Relaxed structures from a DFT study of the aqueous cleavage of the Ge-Si bond of GeH(GeH3)2-SiH3 (a cluster model of SiGe) by OH⁻; 3 further explicit waters

They can include metastable forms and fragments. Learned potentials proposed many of the starting structures.

The reactants' complex (3 Ge, 17 H, 4 O and 1 Si atoms, charge -1, singlet), relaxed in B3LYP-D4 in a continuum of water:
25
pbc="F F F"
Ge -1.845 0.172 1.643
Ge 0.147 -1.021 0.899
Ge -0.239 -2.074 -1.266
Si 0.733 -2.682 2.514
O 0.655 2.4 -1.791
O -1.835 1.797 -2.27
O 0.591 2.973 0.759
O 2.415 0.49 -2.06
H -2.4 1.104 0.546
H -1.546 1.027 2.893
H -2.95 -0.843 2.006
H 1.324 -0.024 0.782
H 1.033 -2.794 -1.761
H -0.666 -1.044 -2.328
H -1.361 -3.126 -1.13
H 0.993 -2.069 3.845
H 1.953 -3.425 2.098
H -0.379 -3.658 2.661
H 0.924 3.188 -2.286
H -0.862 2.041 -2.092
H -2.157 1.458 -1.422
H 0.626 2.757 -0.234
H 0.775 2.129 1.196
H 1.735 1.24 -1.962
H 2.337 -0.014 -1.238

The products' complex (3 Ge, 17 H, 4 O and 1 Si atoms, charge -1, singlet), relaxed in B3LYP-D4 in a continuum of water:
25
pbc="F F F"
Ge 1.16 -1.429 1.794
Ge -0.862 -1.145 0.434
Ge -0.497 -1.757 -1.913
Si 2.745 0.745 -1.347
O -1.589 1.799 -1.731
O 0.065 2.131 1.953
O -1.456 0.529 0.552
O -3.789 0.852 1.669
H 0.82 -1.48 3.303
H 2.155 -0.263 1.594
H 1.904 -2.738 1.442
H -1.949 -2.105 1.006
H -1.836 -1.999 -2.648
H 0.249 -0.645 -2.686
H 0.342 -3.05 -2.039
H 1.472 1.286 -0.822
H 2.888 1.113 -2.778
H 3.882 1.316 -0.581
H -1.524 1.293 -0.855
H 0.961 1.774 1.876
H -0.505 1.497 1.405
H -3.62 0.891 2.621
H -0.9 1.406 -2.286
H -2.875 0.709 1.25
H 2.758 -0.731 -1.216

An intermediate (3 Ge, 17 H, 4 O and 1 Si atoms, charge -1, singlet), relaxed in B3LYP-D4 in a continuum of water:
25
pbc="F F F"
Ge -0.222 -2.486 1.162
Ge -0.061 -1.161 -0.876
Ge 2.173 -1.138 -1.859
Si 0.804 2.582 -2.574
O -0.483 0.553 -0.34
O 0.361 1.051 2.184
O -2.026 0.322 3.336
O -3.035 0.807 0.703
H 0.872 -2.059 2.16
H -1.6 -2.314 1.833
H -0.022 -3.978 0.824
H -1.141 -1.565 -1.91
H 3.123 -0.313 -0.969
H 2.178 -0.543 -3.281
H 2.71 -2.584 -1.935
H 2.325 2.723 -2.56
H 0.48 4.069 -2.712
H 0.665 2.225 -4.052
H -0.134 1.23 -1.016
H 0.106 0.892 1.236
H 1.041 0.385 2.368
H -1.126 0.558 2.995
H -2.017 -0.646 3.385
H -2.812 0.645 1.644
H -2.159 0.747 0.254
